Relaxed structures: R-3c LaAlO3(11-20) on F-43m InAs(110)

2 cells of LaAlO3(11-20) on 3 of InAs(110), with [2-201] along [1-1-2]; the film is strained by −1.2% and −1.5% in the plane and +0.8% along its normal. The learned potential PET-MAD placed the film on the substrate, for up to three pairs of terminations. DFT then relaxed up to 6 Å on each side of the interface, with the rest of the substrate held and the rest of the film rigid, and the same atoms of each slab alone.

The strained slab of R-3c LaAlO3(11-20) alone (28 Al, 28 La and 84 O atoms), relaxed in r2SCAN+rVV10:
140
Lattice="4.3047 6.0877 0 -8.6093 6.0877 0 0 0 32" pbc="T T F"
O 0.873 3.012 6.862
O -3.432 6.056 6.862
O 3.055 6.087 6.889
O -1.249 9.131 6.889
O -0.873 6.553 7.675
O -5.177 9.596 7.675
La -0.981 2.07 7.844
La -5.285 5.114 7.844
La 1.169 5.109 7.792
La -3.136 8.153 7.792
O -3.053 3.538 7.86
O -7.357 6.582 7.86
Al -2.205 5.249 7.958
Al -0.075 8.243 7.97
Al -6.51 8.293 7.958
Al -4.38 11.286 7.97
O -0.959 4.405 9.145
O 1.154 7.337 9.104
O -5.264 7.449 9.145
O -3.151 10.381 9.104
O 1.262 2.89 9.391
O 3.332 5.753 9.431
O -3.043 5.934 9.391
O -0.973 8.797 9.431
O -1.005 2.085 10.459
O -5.309 5.129 10.459
La -3.149 3.611 10.6
Al 0.064 3.607 10.598
La -0.99 6.631 10.632
La -7.454 6.654 10.6
Al -4.241 6.651 10.598
Al 2.214 6.664 10.597
La -5.294 9.675 10.632
Al -2.09 9.708 10.597
O 1.105 5.161 10.732
O -3.2 8.205 10.732
O -1.077 4.293 11.941
O -5.381 7.337 11.941
O 1.145 7.544 11.877
O -3.16 10.588 11.877
O 1.075 2.782 11.976
O -3.229 5.826 11.976
O 3.28 6.014 12.042
O -1.025 9.058 12.042
O -1.01 6.655 13.155
O -5.314 9.699 13.155
La -1.012 2.089 13.313
La -5.316 5.133 13.313
Al -2.086 5.133 13.304
La 1.14 5.133 13.297
Al -6.391 8.177 13.304
La -3.164 8.177 13.297
Al 0.066 8.177 13.304
Al -4.239 11.221 13.304
O -3.162 3.611 13.451
O -7.467 6.655 13.451
O 1.165 2.956 14.605
O -3.14 6 14.605
O 1.121 7.309 14.602
O -3.184 10.352 14.602
O -0.988 4.478 14.698
O 3.272 5.784 14.7
O -5.292 7.522 14.698
O -1.033 8.828 14.7
O -1.01 2.089 15.85
O -5.314 5.133 15.85
La -3.164 3.611 15.992
Al 0.066 3.611 15.999
La -7.469 6.655 15.992
Al -4.239 6.655 15.999
La -1.012 6.655 16.009
Al 2.218 6.655 16
La -5.316 9.699 16.009
Al -2.086 9.699 16
O 1.142 5.133 16.147
O -3.162 8.177 16.147
O 1.121 2.743 17.298
O -3.184 5.787 17.298
O 1.165 7.522 17.301
O -3.14 10.565 17.301
O -1.033 4.262 17.396
O 3.317 6 17.393
O -5.337 7.306 17.396
O -0.987 9.044 17.393
O -1.01 6.655 18.546
O -5.314 9.699 18.546
La -1.012 2.089 18.704
La -5.316 5.133 18.704
Al -2.086 5.133 18.695
La 1.14 5.133 18.688
Al -6.391 8.177 18.695
La -3.164 8.177 18.688
Al 0.066 8.177 18.695
Al -4.239 11.221 18.695
O -3.162 3.611 18.842
O -7.467 6.655 18.842
O 1.129 2.961 19.954
O 3.236 5.827 20.02
O -3.176 6.005 19.954
O 1.085 7.339 20.042
O -1.069 8.871 20.02
O -3.22 10.383 20.042
O -1.005 4.491 20.105
O -5.31 7.534 20.105
O -1.044 2.114 21.267
O -5.348 5.158 21.267
La -3.146 3.584 21.35
Al 0.063 3.619 21.393
La -7.45 6.628 21.35
Al -4.242 6.662 21.393
La -0.998 6.652 21.385
Al 2.216 6.651 21.392
La -5.303 9.696 21.385
Al -2.089 9.695 21.392
O 1.153 5.124 21.512
O -3.152 8.168 21.512
O 1.183 2.715 22.56
O -3.122 5.759 22.56
O 3.409 5.929 22.601
O -0.895 8.973 22.601
O 1.186 7.442 22.83
O -3.118 10.486 22.83
O -0.992 4.296 22.878
O -5.297 7.34 22.878
Al -2.221 5.194 24.021
Al -6.526 8.237 24.021
Al -0.049 8.286 24.034
Al -4.354 11.33 24.034
La 1.182 5.102 24.125
O -0.898 6.579 24.148
La -3.123 8.146 24.125
O -5.202 9.623 24.148
La -0.977 2.056 24.165
La -5.282 5.1 24.165
O -3.018 3.501 24.32
O -7.323 6.545 24.32
O 0.893 3.042 25.102
O -3.412 6.086 25.102
O 3.019 6.065 25.129
O -1.286 9.109 25.129
